Relaxed structures: R-3m Sb(0001) on P63mc GaN(11-20)

7 cells of Sb(0001) on 4 of GaN(11-20), with [5-4-10] along [1-100]; the film is strained by +4.5% and −3.8% in the plane and −0.4% along its normal. The learned potential PET-MAD placed the film on the substrate, for up to three pairs of terminations. DFT then relaxed up to 6 Å on each side of the interface, with the rest of the substrate held and the rest of the film rigid, and the same atoms of each slab alone.

The strained slab of R-3m Sb(0001) alone (Sb56), relaxed in r2SCAN+rVV10:
56
Lattice="0 11.0241 0 -10.3655 -5.512 0 0 0 25.92" pbc="T T F"
Sb -3.562 -0.999 6.508
Sb -8.005 -0.212 6.508
Sb -0.601 2.149 6.509
Sb -5.043 2.938 6.509
Sb -9.486 3.724 6.509
Sb -2.082 6.088 6.509
Sb -6.524 6.876 6.511
Sb -6.008 -1.732 8.013
Sb -3.047 1.416 8.013
Sb -7.489 2.204 8.013
Sb -0.086 4.566 8.013
Sb -4.527 5.354 8.013
Sb -8.971 6.139 8.013
Sb -1.567 8.504 8.013
Sb -8.412 -2.452 10.348
Sb -1.008 -0.09 10.348
Sb -5.45 0.698 10.348
Sb -9.893 1.485 10.348
Sb -2.489 3.847 10.348
Sb -6.931 4.635 10.348
Sb -3.97 7.785 10.348
Sb -3.44 -0.81 11.836
Sb -7.882 -0.023 11.836
Sb -0.478 2.339 11.836
Sb -4.921 3.127 11.836
Sb -9.363 3.914 11.836
Sb -1.959 6.276 11.836
Sb -6.402 7.064 11.836
Sb -5.922 -1.636 14.091
Sb -2.961 1.514 14.091
Sb -7.403 2.301 14.091
Sb 0.001 4.663 14.091
Sb -4.442 5.451 14.091
Sb -8.884 6.238 14.091
Sb -1.48 8.601 14.091
Sb -8.358 -2.366 15.572
Sb -0.954 -0.004 15.572
Sb -5.397 0.784 15.572
Sb -9.839 1.571 15.572
Sb -2.435 3.934 15.572
Sb -6.878 4.721 15.572
Sb -3.916 7.871 15.572
Sb -3.358 -0.7 17.908
Sb -7.801 0.087 17.908
Sb -0.397 2.45 17.908
Sb -4.839 3.237 17.908
Sb -9.282 4.024 17.908
Sb -1.878 6.387 17.908
Sb -6.32 7.174 17.908
Sb -8.765 -4.59 19.4
Sb -5.804 -1.44 19.4
Sb -10.246 -0.653 19.4
Sb -2.842 1.71 19.4
Sb -7.285 2.497 19.4
Sb -4.323 5.647 19.4
Sb -1.361 8.796 19.4
